Relaxed point defects in SiO2 (P43212)

Each is one defect in a periodic cell, named by the atoms that it adds and removes. Nearby atoms may have rearranged, and its site needn't be the most stable one. Unless it was free, the lattice is the bulk crystal's, which may come from another functional.

One interstitial H atom (HO48Si24, charge +1), loosely relaxed in r2SCAN:
73
Lattice="-7.5278 -7.5278 0 7.5278 -7.5278 0 0 -7.5278 8.6421" pbc="T T T"
Si 0.751 -7.002 0.035
Si 0.623 -14.463 0.123
Si -2.361 -6.524 0.102
O -6.604 -8.487 0.397
O 0.895 -8.552 0.465
O -2.652 -12.703 0.725
O 4.542 -7.803 0.781
O -2.612 -5.07 0.772
O -2.827 -7.686 1.113
O 1.371 -6.08 1.197
O 1.17 -3.439 1.207
O 0.745 -11.017 1.33
O 0.816 -13.652 1.538
O -2.82 -10.28 1.615
O 4.489 -10.208 1.804
Si -2.97 -11.827 2.025
Si 1.356 -12.265 2.123
Si 4.459 -11.786 2.084
Si 1.538 -4.74 2.084
Si 4.537 -8.638 2.161
Si -2.934 -8.801 2.257
O 2.918 -12.212 2.419
O -4.452 -12.154 2.588
O -1.64 -15.846 2.995
O -4.374 -8.688 2.973
O 3.248 -8.203 3.033
O -1.862 -12.186 3.17
O 5.391 -12.167 3.344
O -1.728 -8.625 3.312
O 0.54 -4.808 3.339
O 0.739 -12.222 3.752
O 0.758 -15.985 4.015
O 0.799 -8.416 3.965
Si -0.806 -5.007 4.2
Si 2.329 -16.084 4.343
Si -0.774 -15.632 4.337
Si -0.876 -12.529 4.366
Si 2.362 -8.427 4.356
Si -0.715 -8.108 4.446
H 1.456 -12.207 4.473
O -0.907 -6.534 4.706
O -0.875 -14.065 4.78
O 2.737 -9.892 4.956
O 2.833 -14.722 5.064
O -4.941 -9.828 5.294
O -4.859 -14.82 5.45
O 6.794 -11.572 5.486
O -1.331 -16.524 5.56
O -0.981 -11.554 5.61
O 2.558 -12.287 5.839
O -1.019 -8.91 5.817
O -4.529 -12.29 6.071
Si 3.034 -10.762 6.28
Si -1.387 -17.926 6.373
Si 2.82 -13.828 6.394
Si -4.459 -10.743 6.524
Si -1.376 -10.293 6.567
Si -4.623 -13.791 6.659
O 4.588 -10.736 6.688
O -2.939 -10.361 6.924
O 4.215 -13.956 7.186
O 1.568 -14.262 7.305
O -3.232 -14.166 7.393
O 2.14 -10.252 7.511
O -5.857 -13.853 7.706
O 2.117 -18.032 7.808
O -0.548 -17.823 7.752
O -0.486 -10.408 7.9
O 6.644 -14.253 8.225
O -0.796 -14.186 8.399
Si 0.793 -17.614 8.628
Si 5.074 -14.076 8.555
Si 0.936 -10.028 8.573

One interstitial H atom (HO48Si24, charge -1), loosely relaxed in r2SCAN:
73
Lattice="-7.5278 -7.5278 0 7.5278 -7.5278 0 0 -7.5278 8.6421" pbc="T T T"
Si 5.038 -6.612 0.026
Si 0.6 -6.854 0.058
O -6.643 -8.459 0.23
Si -2.415 -6.633 0.156
O 0.838 -8.377 0.525
O -2.865 -12.781 0.813
O -2.698 -8.022 0.927
O 4.62 -7.902 0.899
O 1.105 -10.913 0.994
O 1.164 -13.57 1.203
O -2.495 -5.401 1.198
O 0.887 -5.915 1.329
O 0.926 -3.264 1.387
O 4.764 -10.367 1.765
O -2.835 -10.437 1.925
Si 1.382 -12.158 1.964
Si -3.165 -11.986 2.188
Si 4.712 -8.82 2.215
Si 1.258 -4.616 2.202
Si 4.462 -11.873 2.264
Si -2.814 -8.869 2.291
O 2.89 -12.092 2.527
O -4.71 -12.194 2.589
O -1.468 -15.953 3.01
O -4.173 -8.431 3.026
O 3.4 -8.585 3.119
O 0.364 -12.075 3.213
O -1.511 -8.586 3.208
O -2.227 -12.594 3.351
O 0.363 -4.639 3.531
O 5.232 -12.091 3.672
O 0.945 -16.217 3.988
O 0.962 -8.119 3.951
Si -0.832 -12.594 4.17
Si -0.536 -15.689 4.305
Si 2.517 -16.168 4.408
Si 2.467 -8.458 4.423
Si -0.586 -8.069 4.419
Si -0.926 -4.977 4.429
O -0.534 -14.109 4.652
O -0.97 -6.545 4.789
O -4.491 -9.953 5.121
O 2.443 -9.866 5.22
O 2.719 -14.795 5.25
O -4.461 -14.834 5.364
O -0.936 -11.626 5.445
O -1.14 -16.502 5.56
O -0.794 -8.993 5.719
O -0.83 -19.157 5.775
O -4.573 -12.281 5.846
O 2.869 -12.302 6.001
Si 3.031 -10.76 6.428
Si -1.274 -10.378 6.429
Si -1.385 -17.809 6.476
Si 2.845 -13.833 6.512
Si -4.636 -13.724 6.532
Si -4.384 -10.799 6.64
O -2.963 -17.937 6.713
O -2.792 -10.324 6.865
O 1.861 -17.371 7.242
O -6.08 -13.982 7.242
O 4.222 -14.168 7.287
O 1.582 -13.984 7.497
O -3.459 -14.011 7.602
O -0.369 -10.536 7.765
O 2.252 -10.447 7.804
O -0.669 -17.651 7.903
H -4.377 -11.524 8
O -0.919 -14.183 8.189
O 6.609 -14.152 8.339
Si 0.829 -17.368 8.47
Si -6.876 -14.422 8.57
Si 0.909 -10.045 8.604

B in place of one Si atom (BO48Si23, charge -1), loosely relaxed in r2SCAN:
72
Lattice="-7.5278 -7.5278 0 7.5278 -7.5278 0 0 -7.5278 8.6421" pbc="T T T"
Si 0.944 -9.969 0.005
Si -2.45 -6.587 -0.001
Si 5.238 -6.647 0.054
O -6.742 -8.316 0.429
O 0.818 -8.436 0.496
O -2.853 -7.914 0.825
O 4.772 -7.958 0.897
O -2.567 -5.271 0.929
O -2.594 -12.851 0.959
O 0.926 -13.587 1.106
O 0.925 -5.934 1.233
O 0.961 -3.268 1.237
O 1.07 -10.91 1.289
O -2.914 -10.366 1.72
O 4.468 -10.395 1.818
Si 1.295 -12.355 2.003
Si -3.117 -11.911 2.147
Si 1.288 -4.599 2.067
Si 4.37 -11.963 2.178
Si -2.869 -8.815 2.151
Si 4.653 -8.845 2.222
O 2.853 -12.393 2.478
O -4.677 -12.177 2.463
O -1.516 -8.525 2.987
O -4.172 -8.434 3.019
O 3.356 -8.34 3.047
O -1.534 -16.23 3.119
O 0.398 -12.329 3.354
O 0.4 -4.605 3.411
O 5.265 -12.283 3.483
O -2.274 -12.202 3.493
O 0.921 -15.865 3.998
O 0.899 -8.499 3.983
Si -0.901 -12.6 4.253
Si -0.646 -8.167 4.299
Si -0.888 -5.041 4.28
Si 2.485 -15.942 4.367
Si -0.642 -15.701 4.352
Si 2.461 -8.426 4.383
O -0.809 -6.605 4.65
O -0.974 -14.157 4.671
O 2.922 -14.651 5.231
O -4.755 -9.788 5.167
O 2.864 -9.792 5.155
O -4.772 -14.643 5.26
O -1.181 -9.057 5.53
O -0.799 -11.689 5.579
O 6.624 -11.697 5.628
O -1 -16.571 5.663
O -4.881 -12.202 6.177
O 2.874 -12.197 6.187
Si -1.316 -10.405 6.417
Si -1.286 -17.924 6.499
Si -4.436 -10.687 6.47
Si 3.146 -10.636 6.503
Si -4.832 -13.768 6.625
Si 2.923 -13.762 6.576
O -2.864 -10.604 6.821
O -2.836 -17.972 6.933
O 1.585 -14.127 7.404
O 4.251 -14.092 7.41
O -3.398 -13.988 7.363
O -6.079 -14.182 7.482
O 2.264 -17.617 7.721
O -0.428 -10.292 7.742
O 2.205 -10.109 7.689
O -0.38 -17.908 7.822
O -0.916 -14.238 8.148
O 6.735 -14.249 8.216
B -6.936 -14.465 8.63
Si 0.606 -14.443 8.641
Si 0.877 -9.813 8.59

B in place of one Si atom (BO48Si23, charge +1, atomic moments summing to 1.8 μB), loosely relaxed in r2SCAN:
72
Lattice="-7.5278 -7.5278 0 7.5278 -7.5278 0 0 -7.5278 8.6421" pbc="T T T"
Si -2.44 -6.589 0.009
Si 5.162 -6.647 0.109
O -6.793 -8.322 0.363
O 0.816 -8.439 0.499
O -2.873 -7.9 0.834
O 4.769 -8.004 0.876
O -2.597 -5.247 0.897
O 0.986 -13.596 1.082
O -2.503 -12.877 1.051
O 0.911 -5.922 1.225
O 1.029 -3.257 1.213
O 1.039 -10.93 1.277
O -2.932 -10.365 1.708
O 4.445 -10.393 1.883
Si 1.321 -12.312 2.036
Si 1.303 -4.607 2.067
Si 4.389 -11.974 2.187
Si -3.108 -11.891 2.186
Si -2.888 -8.814 2.155
Si 4.659 -8.845 2.253
O 2.858 -12.413 2.483
O -4.662 -12.215 2.454
O -1.541 -8.535 2.999
O -4.203 -8.436 3.008
O -1.499 -16.187 3.086
O 3.388 -8.255 3.069
O 0.352 -12.448 3.306
O 0.4 -4.551 3.394
O 5.277 -12.339 3.477
O -2.292 -12.141 3.556
O 0.898 -8.573 3.932
O 0.918 -15.776 4.011
Si -0.931 -12.613 4.285
Si -0.632 -8.176 4.274
Si -0.863 -5.049 4.27
Si 2.48 -15.918 4.374
Si -0.648 -15.687 4.368
Si 2.443 -8.457 4.357
O -0.716 -6.611 4.634
O -1.043 -14.157 4.715
O 2.918 -9.809 5.098
O 2.978 -14.655 5.25
O -4.806 -9.777 5.169
O -4.92 -14.694 5.326
O -1.013 -16.599 5.64
O -0.722 -11.663 5.57
O 6.624 -11.732 5.636
O -1.142 -9.026 5.553
O -4.887 -12.193 6.164
O 2.839 -12.186 6.186
Si -1.315 -10.395 6.387
Si -1.284 -17.945 6.487
Si -4.443 -10.663 6.459
Si 3.167 -10.635 6.462
Si -4.789 -13.732 6.603
Si 2.918 -13.749 6.575
O -2.861 -10.617 6.763
O -2.833 -17.994 6.939
O 1.598 -14.14 7.412
O -3.412 -14.019 7.367
O 4.262 -14.015 7.438
O -6.085 -14.069 7.54
O 2.187 -10.037 7.607
O 2.286 -17.646 7.748
O -0.367 -17.927 7.806
O -0.47 -10.277 7.761
O -0.918 -14.237 8.141
O 6.726 -14.325 8.278
Si 0.884 -9.888 8.538
B 0.591 -21.986 8.638
Si 0.942 -17.49 8.634
Si 0.604 -14.446 8.64

B in place of one Si atom (BO48Si23, atomic moments summing to 0.9 μB), loosely relaxed in r2SCAN:
72
Lattice="-7.5278 -7.5278 0 7.5278 -7.5278 0 0 -7.5278 8.6421" pbc="T T T"
Si -6.881 -7.031 0.042
Si 0.606 -6.96 0.031
Si 5.069 -6.646 0.078
O -6.639 -8.593 0.369
O 0.755 -8.501 0.488
O -2.866 -5.259 0.739
O 4.573 -7.964 0.87
O -2.883 -7.915 0.867
O -2.641 -12.849 0.985
O 0.836 -11.047 1.134
O 0.943 -3.332 1.086
O 1.061 -6.01 1.249
O 1.04 -13.692 1.349
O -2.813 -10.36 1.79
O 4.732 -10.416 1.834
Si 1.298 -4.601 2.007
Si 1.271 -12.269 2.083
Si 4.369 -11.963 2.093
Si -3.11 -11.89 2.194
Si 4.703 -8.851 2.208
Si -2.889 -8.805 2.203
O -4.689 -12.066 2.477
O 2.819 -12.119 2.505
O -1.447 -15.965 2.949
O -4.246 -8.484 3.017
O 3.422 -8.547 3.135
O -1.583 -8.444 3.079
O 5.269 -12.557 3.294
O 0.347 -4.551 3.306
O 0.365 -12.208 3.405
O -2.298 -12.277 3.536
O 0.906 -8.533 3.892
O 0.896 -16.013 4.139
Si -0.906 -5.077 4.178
Si -0.664 -15.663 4.33
Si -0.91 -12.567 4.319
Si -0.604 -8.149 4.318
Si 2.483 -15.964 4.412
Si 2.435 -8.445 4.394
O -0.848 -14.118 4.742
O -0.663 -6.582 4.69
O -4.835 -14.564 5.138
O 2.874 -14.591 5.178
O -4.61 -9.726 5.278
O 2.713 -9.688 5.386
O -1.315 -16.559 5.502
O 6.469 -11.665 5.465
O -0.843 -11.661 5.642
O -1.06 -9.01 5.604
O -4.63 -12.17 6.202
O 2.717 -12.175 6.228
Si -1.399 -17.913 6.377
Si -4.695 -13.747 6.517
Si -1.209 -10.347 6.508
Si 2.834 -13.754 6.553
Si -4.294 -10.634 6.571
Si 3.071 -10.649 6.621
O -2.888 -18.053 6.979
O -2.747 -10.466 6.995
O -3.335 -14.223 7.248
O 1.534 -14.22 7.384
O -5.979 -14.065 7.444
O 4.19 -14.03 7.381
O -0.34 -17.85 7.576
O 2.309 -17.679 7.801
O -0.231 -10.264 7.767
O 2.216 -10.188 7.916
O 6.621 -14.325 8.312
O -0.922 -14.178 8.268
Si 0.891 -17.532 8.56
Si -2.492 -14.161 8.617
B 0.925 -9.982 8.577

B in place of one Si atom (BO48Si23, charge +2, atomic moments summing to 2.6 μB), loosely relaxed in r2SCAN:
72
Lattice="-7.5278 -7.5278 0 7.5278 -7.5278 0 0 -7.5278 8.6421" pbc="T T T"
Si 0.619 -6.97 0.004
Si 5.069 -6.633 0.084
O -6.743 -8.596 0.349
O 0.759 -8.51 0.48
O -2.874 -5.237 0.693
O 4.584 -7.968 0.846
O -2.888 -7.873 0.919
O -2.577 -12.867 1.038
O 1.037 -3.341 1.066
O 0.808 -11.057 1.156
O 1.094 -6.007 1.206
O 1.089 -13.691 1.296
O -2.822 -10.355 1.746
O 4.775 -10.404 1.818
Si 1.355 -4.643 2.014
Si 1.29 -12.283 2.082
Si 4.39 -11.947 2.062
Si -3.074 -11.88 2.206
Si -2.895 -8.816 2.222
Si 4.713 -8.84 2.194
O -4.648 -12.1 2.49
O 2.837 -12.088 2.478
O -1.468 -15.913 2.967
O -4.275 -8.544 3.02
O 3.409 -8.588 3.11
O -1.61 -8.495 3.139
O 5.29 -12.56 3.247
O 0.361 -4.532 3.267
O 0.398 -12.277 3.413
O -2.261 -12.175 3.574
O 0.901 -8.529 3.892
Si -0.903 -5.054 4.149
O 0.872 -15.941 4.157
Si -0.885 -12.54 4.344
Si -0.6 -8.124 4.329
Si 2.46 -15.953 4.422
Si -0.693 -15.625 4.359
Si 2.435 -8.446 4.372
O -0.645 -6.553 4.662
O -0.9 -14.084 4.795
O -4.804 -14.56 5.091
O 2.927 -14.596 5.166
O -4.688 -9.725 5.309
O 6.464 -11.631 5.425
O 2.707 -9.673 5.404
O -1.337 -16.544 5.516
O -0.784 -11.595 5.655
O -1.028 -8.936 5.667
O -4.62 -12.187 6.209
O 2.693 -12.183 6.207
Si -1.403 -17.908 6.373
Si -4.676 -13.773 6.49
Si 2.838 -13.762 6.537
Si -1.237 -10.298 6.49
Si 3.088 -10.68 6.594
Si -4.315 -10.647 6.576
O -2.891 -18.072 6.99
O -2.762 -10.443 6.971
O -3.336 -14.263 7.243
O 1.53 -14.254 7.345
O -5.983 -14.124 7.379
O 4.178 -13.979 7.404
O -0.34 -17.855 7.571
O 2.305 -17.737 7.84
O -0.276 -10.239 7.818
O 2.182 -10.181 7.878
O 6.618 -14.309 8.281
O -0.922 -14.203 8.274
Si 0.873 -17.553 8.573
Si -6.891 -14.519 8.637
Si -2.498 -14.16 8.61
B 0.928 -9.978 8.57

One interstitial H atom (HO24Si12, net moment 1 μB), relaxed in r2SCAN with the lattice free:
37
Lattice="7.2792 0.0131 -0.0067 0.014 7.5675 0.0312 -0.0095 0.0355 8.8352" pbc="T T T"
Si 0.846 4.972 0.019
Si 0.735 0.452 0.1
Si 4.949 1.102 0.244
O 1.061 6.487 0.534
O 5.025 2.501 1.045
O 4.259 7.545 1.198
O 1.247 1.419 1.28
O 0.652 4.015 1.299
O 4.585 4.987 1.738
Si 1.32 2.795 2.122
Si 4.41 3.447 2.195
Si 4.451 6.464 2.377
O 2.86 3.107 2.453
O 5.792 6.838 3.195
O 3.161 6.487 3.333
O 0.513 2.631 3.5
O 5.194 3.209 3.586
O 0.831 7.039 4.347
Si 6.473 2.669 4.413
Si 6.53 7.212 4.583
Si 2.347 6.659 4.703
O 6.189 1.174 4.956
O 3.048 0.25 5.539
O 2.338 5.272 5.522
O 6.701 3.662 5.662
O 6.018 6.235 5.757
O 2.602 2.751 6.124
Si 5.998 4.823 6.54
Si 2.894 4.253 6.633
Si 2.807 1.281 6.753
O 4.476 4.427 6.864
O 1.474 0.839 7.55
O 4.08 1.336 7.738
O 6.801 4.962 7.922
H 3.652 6.459 7.93
O 2.136 4.484 8.044
O 6.427 0.69 8.677

One interstitial Mg atom (MgO48Si24), relaxed in r2SCAN with the lattice free:
73
Lattice="-7.3534 -7.3534 0.0304 -7.4475 7.4483 -0.0027 0.0649 -7.38 -9.3722" pbc="T T T"
Si -6.908 -6.903 -9.354
O -6.718 -8.484 -9.136
Si -14.262 -6.868 -9.13
Si -9.99 -6.347 -9.015
O -6.518 -1.052 -8.923
Si -2.551 -6.445 -8.84
O -6.467 -3.666 -8.75
O -6.508 -11.006 -8.602
O -10.199 -4.847 -8.434
O -2.496 -4.956 -8.214
O -6.309 -6.169 -8.04
O -10.418 -7.396 -7.868
O -13.831 -6.041 -7.825
O -2.942 -7.488 -7.689
Si -6.186 -4.65 -7.509
Si -6.22 -11.951 -7.336
O -10.311 -9.918 -7.242
O -10.262 -2.575 -7.141
Si -10.609 -4.139 -7.036
Si -3.157 -4.133 -6.982
O -4.728 -4.449 -6.863
O -12.183 -4.307 -6.754
Si -10.123 -8.426 -6.674
Si -10.076 -1.1 -6.533
O -7.286 -4.347 -6.386
O -7.266 -11.654 -6.156
O -8.59 -8.251 -6.179
O -8.559 -0.942 -6.009
O -9.797 -4.819 -5.806
O -2.448 -4.556 -5.587
O -3.726 -0.779 -5.448
O -11.064 -0.793 -5.302
Si -8.297 -4.739 -5.203
O -6.229 -8.223 -5.108
Si -0.938 -4.737 -5.021
Si -7.764 -7.818 -4.873
O -6.245 -0.579 -4.903
Si -7.823 -0.367 -4.686
O -7.871 -6.208 -4.618
O -8.152 1.202 -4.537
Si -12.296 -0.929 -4.29
Si -4.807 -0.89 -4.263
O -8.169 -3.589 -4.086
O -8.164 3.67 -3.756
O -4.784 -2.394 -3.652
O -12.272 -2.401 -3.627
O -8.349 -8.521 -3.518
O -8.323 -1.12 -3.348
O -4.768 -7.221 -3.166
O -4.457 0.159 -3.091
Si -8.52 -2.647 -2.812
Si -1.125 -2.594 -2.751
O -4.526 -4.713 -2.443
O -4.599 2.702 -2.37
Mg -8.663 -6.006 -2.3
Si -11.606 -3.084 -2.316
Si -4.211 -3.129 -2.327
O -10.037 -2.75 -2.284
O -2.627 -2.819 -2.209
Si -4.745 -6.22 -1.911
Si -4.701 1.177 -1.866
O -7.483 -2.883 -1.6
O -7.565 4.871 -1.504
O -6.222 0.963 -1.326
O -6.169 -6.357 -1.109
O -4.944 -2.549 -1.003
O -12.294 -2.403 -1.015
O -11.002 0.815 -0.921
O -3.74 0.816 -0.609
Si -6.455 -2.537 -0.408
Si -6.411 4.955 -0.381
O -1.134 0.544 -0.055
O -8.538 0.831 -0.119

One interstitial Na atom (NaO48Si24), relaxed in r2SCAN with the lattice free:
73
Lattice="-7.4193 -7.4192 -0.0048 -7.4607 7.4607 0.0001 7.4372 -0.0235 -9.1911" pbc="T T T"
Si 0.492 0.5 -9.07
Si -6.794 0.474 -9.027
Si -2.559 0.918 -8.966
O 0.724 -1.079 -8.887
Si 4.944 0.958 -8.827
O -6.527 -1.078 -8.736
O 0.747 -3.619 -8.35
O -2.811 2.389 -8.332
O 0.902 3.772 -8.272
O -2.579 -5.044 -8.081
O -2.879 -0.201 -7.853
O 4.361 -0.239 -7.936
O -6.208 1.325 -7.8
O 0.786 1.221 -7.65
Si -6.235 2.83 -7.192
O -2.722 4.75 -7.211
O -3.17 -2.693 -7.124
Si 1.165 2.7 -7.109
Si -3.178 3.222 -6.998
Si -3.208 -4.269 -6.804
O -4.754 3.184 -6.677
Si -2.728 6.268 -6.687
O -4.736 -4.725 -6.59
Si -2.816 -1.211 -6.609
O -8.668 -0.772 -6.151
O -1.311 -1.239 -6.001
O 0.215 -4.568 -5.948
O 0.211 3.072 -5.861
O -2.403 2.593 -5.721
O -2.375 -4.636 -5.469
O -3.828 -0.733 -5.451
O -3.8 6.531 -5.525
O 1.092 -0.92 -5.066
Si -0.985 2.489 -4.97
O -6.368 -0.71 -4.914
Si -0.46 -0.653 -4.774
Si -8.365 2.572 -4.836
Si -7.947 -0.478 -4.731
O -0.728 0.938 -4.563
Si 2.549 -0.996 -4.374
Si -4.909 -0.926 -4.272
O -8.242 1.052 -4.303
O -4.809 -2.412 -3.633
O -8.532 -1.477 -3.601
O -8.155 3.554 -3.577
O -4.798 5.052 -3.611
O -1.02 3.25 -3.537
O -4.67 -7.188 -3.354
O -0.926 -1.28 -3.334
O -4.624 0.16 -3.114
Si -8.66 -2.795 -2.684
Si -1.142 -2.724 -2.581
O -4.564 2.71 -2.569
O -4.545 -4.744 -2.473
Si -4.258 -3.165 -2.305
Na -1.081 1.077 -2.303
Si -4.278 4.274 -2.303
O -2.68 -2.878 -2.137
Si -4.699 -6.281 -2.029
O -10.133 -2.859 -2.041
Si -4.629 1.237 -1.927
O -7.584 -2.799 -1.496
O -6.143 -6.498 -1.276
O -7.696 4.708 -1.256
O -3.254 1.016 -1.069
O -5.011 -2.615 -0.977
O -10.977 0.731 -1.033
O -5.946 1.109 -1.009
O -5.056 4.794 -0.994
Si -6.498 -2.515 -0.338
O -8.476 0.819 -0.308
Si -6.468 4.907 -0.231
O -0.942 0.723 -0.042

One interstitial Fe atom (FeO48Si24, net moment 4 μB), relaxed in r2SCAN with the lattice free:
73
Lattice="-7.3737 -7.4415 0.2516 -7.2751 7.3426 -0.1075 0.0372 -7.1754 -9.0446" pbc="T T T"
Si -6.768 -6.879 -8.896
Si -14.091 -6.794 -8.755
Si -2.511 -6.36 -8.717
O -6.17 -0.844 -8.721
Si -9.822 -6.307 -8.555
O -6.546 -8.426 -8.55
O -5.655 -10.833 -8.143
O -6.334 -3.392 -8.134
O -2.401 -4.923 -7.986
O -9.835 -4.858 -7.89
O -3.163 -7.475 -7.729
O -6.342 -5.972 -7.644
O -10.297 -7.427 -7.53
O -13.732 -5.868 -7.488
Si -6.043 -4.508 -7.007
Si -13.254 -4.412 -6.976
O -10.193 -9.928 -6.868
Si -2.977 -4.051 -6.761
O -10.073 -2.556 -6.825
O -4.516 -4.441 -6.522
Si -10.322 -4.111 -6.52
Si -10.113 -0.978 -6.492
Si -10.245 -8.432 -6.272
O -11.848 -4.514 -6.189
O -8.671 -0.482 -5.972
O -7.096 -11.059 -5.927
O -6.964 -4.306 -5.713
O -4.222 -0.764 -5.683
O -8.92 -8.122 -5.403
O -2.147 -4.376 -5.411
O -4 -8.106 -5.285
O -9.498 -4.637 -5.247
Si -0.581 -4.324 -4.99
O -7.209 1.55 -5.003
Si -7.839 0.086 -4.695
Si -8.033 -4.664 -4.557
O -6.467 -8.384 -4.492
O -6.587 -0.922 -4.488
Si -5.001 -1.074 -4.306
Si -7.928 -7.767 -4.176
Si -12.203 -1.12 -4.132
O -7.802 -6.168 -3.985
O -4.627 -2.593 -3.869
O -7.757 3.824 -3.708
O -11.825 -2.573 -3.507
O -8.812 0.298 -3.458
O -7.931 -3.57 -3.392
O -4.452 -0.068 -3.17
O -11.951 -0.022 -2.978
O -8.492 -8.466 -2.822
O -4.865 2.466 -2.691
Si -1.152 -2.544 -2.494
O -4.568 -4.786 -2.385
Si -4.234 -3.206 -2.427
Si -11.591 -3.518 -2.198
O -2.662 -2.983 -2.145
Si -8.642 -2.904 -2.05
Fe -9.234 -0.598 -1.956
Si -4.703 1.01 -2.013
O -10.035 -3.773 -1.872
Si -4.75 -6.238 -1.742
O -5.116 -2.441 -1.31
O -6.084 0.712 -1.221
O -7.573 4.688 -1.242
O -3.486 0.939 -0.967
O -6.118 -6.348 -0.915
O -12.302 -2.819 -0.916
O -10.746 0.754 -0.873
O -7.611 -3.351 -0.832
Si -6.274 4.844 -0.299
Si -6.286 -2.675 -0.216
O -1.061 0.4 -0.127
O -8.406 0.507 -0.147

One interstitial Cu atom (CuO48Si24), relaxed in r2SCAN with the lattice free:
73
Lattice="-7.5432 -7.3166 -0.0341 -7.5553 7.3279 -0.0275 -0.0437 7.3178 -8.925" pbc="T T T"
Si -2.647 8.19 -8.894
O -7.211 13.752 -8.912
O -6.943 6.495 -8.758
Si -10.123 8.195 -8.835
O -3.171 9.492 -8.095
O -10.512 9.564 -8.068
O -2.691 6.899 -7.933
O -6.578 4.1 -7.82
O -9.994 6.943 -7.817
O -6.536 11.479 -7.79
O -6.729 8.839 -7.684
O -6.933 1.469 -7.61
Cu -12.755 7.17 -7.392
O -10.571 4.502 -7.016
Si -6.449 2.833 -6.85
O -3.147 4.552 -6.89
Si -6.411 10.181 -6.845
Si -10.923 2.956 -6.735
Si -3.373 2.978 -6.669
Si -2.775 6.078 -6.557
Si -10.24 5.995 -6.543
O -4.928 2.686 -6.337
O -12.46 2.801 -6.265
O -8.883 -1.202 -5.847
O -8.899 5.955 -5.654
O -9.964 2.355 -5.588
O -7.395 3.045 -5.569
O -11.464 6.592 -5.637
O -3.908 6.741 -5.615
O -7.451 10.299 -5.623
O -2.483 2.425 -5.444
O -6.437 -0.994 -4.956
O -6.42 6.437 -4.954
Si -8.598 2.378 -4.725
Si -8.622 9.686 -4.696
Si -7.992 -0.697 -4.603
Si -7.962 6.603 -4.514
Si -4.94 -0.864 -4.358
Si -4.917 6.539 -4.376
O -8.217 0.869 -4.327
O -8.318 8.157 -4.306
O -4.527 5.176 -3.6
O -4.838 0.48 -3.492
O -12.12 5.145 -3.547
O -12.354 0.484 -3.419
O -8.803 3.241 -3.39
O -8.395 -1.475 -3.253
O -1.151 3.212 -3.313
O -8.211 5.828 -3.119
O -4.453 2.844 -2.469
Si -8.759 -2.801 -2.408
O -11.919 2.827 -2.385
Si -8.73 4.487 -2.376
Si -11.735 4.406 -2.159
Si -4.23 4.414 -2.205
Si -4.747 1.308 -2.117
Si -12.264 1.298 -2.039
O -10.243 -2.649 -1.791
O -10.206 4.738 -1.774
O -6.15 1.223 -1.339
O -13.702 1.27 -1.298
O -7.703 -2.953 -1.207
O -3.572 0.647 -1.234
O -7.709 4.159 -1.174
O -11.101 0.632 -1.134
O -5.205 4.968 -1.045
O -5.127 -2.384 -0.95
O -8.605 1.064 -0.546
O -1.11 1.125 -0.518
Si -6.621 4.939 -0.265
Si -6.573 -2.339 -0.236
Si -7.145 -6.595 -0.127
Si -7.085 0.749 -0.121

One interstitial S atom (O48SSi24), relaxed in r2SCAN with the lattice free:
73
Lattice="-7.4033 -7.4087 -0.0892 -7.4171 7.4221 0.1118 0.0069 7.2937 -8.886" pbc="T T T"
O -6.846 6.305 -8.626
Si -10.049 8.281 -8.612
O -5.948 1.161 -8.492
O -10.116 2.354 -8.271
O -10.474 9.71 -7.973
O -2.579 7.168 -7.822
O -6.238 8.691 -7.702
O -6.49 11.333 -7.705
O -6.846 3.92 -7.592
O -10.315 7.129 -7.522
O -2.584 4.685 -7.116
O -10.145 4.597 -6.986
S -6.352 0.969 -6.871
Si -10.427 3.024 -6.841
Si -3.127 3.214 -6.762
Si -6.083 10.04 -6.823
Si -2.673 6.195 -6.555
O -11.96 2.757 -6.416
Si -6.187 3.035 -6.421
Si -10.133 6.066 -6.336
O -4.638 3.404 -6.218
O -4.051 6.474 -5.755
O -9.479 2.368 -5.712
O -8.851 -1.003 -5.631
O -2.248 2.552 -5.581
O -8.718 6.286 -5.59
O -7.023 9.973 -5.524
O -11.34 6.189 -5.282
O -7.021 3.218 -5.05
O -6.455 -1.112 -4.685
Si -8.367 2.446 -4.552
O -6.353 6.706 -4.588
Si -8.322 9.793 -4.591
Si -7.956 -0.63 -4.36
Si -4.771 6.593 -4.319
Si -7.927 6.789 -4.274
Si -4.934 -1.016 -4.172
O -7.99 0.957 -4.078
O -8.344 8.314 -3.947
O -11.591 0.49 -3.624
O -4.666 0.432 -3.512
O -0.844 3.455 -3.519
O -4.484 5.267 -3.442
O -8.939 3.289 -3.315
O -4.746 -2.175 -3.079
O -8.485 -1.387 -3.034
O -8.328 5.873 -3.001
O -4.729 2.824 -2.529
Si -8.59 -2.892 -2.447
O -11.898 2.78 -2.262
Si -8.715 4.485 -2.263
Si -11.945 1.175 -2.197
Si -4.236 4.314 -2.169
Si -4.776 1.265 -2.139
O -10.077 -3.123 -1.887
O -13.467 0.657 -1.903
Si -11.658 4.301 -1.774
O -10.107 4.626 -1.464
O -6.181 0.931 -1.409
O -7.565 -3.078 -1.223
O -3.547 0.849 -1.181
O -7.541 4.09 -1.233
O -10.91 0.677 -1.061
O -5.041 4.85 -0.873
O -0.983 1.05 -0.685
O -5.06 -2.786 -0.535
Si -14.319 0.464 -0.549
Si -6.519 4.825 -0.219
Si -6.589 -2.541 -0.062
O -8.495 1.031 -0.138
Si -6.95 0.593 -0.029
Si -2.458 1.052 -0.016
O -7.018 6.338 0.022
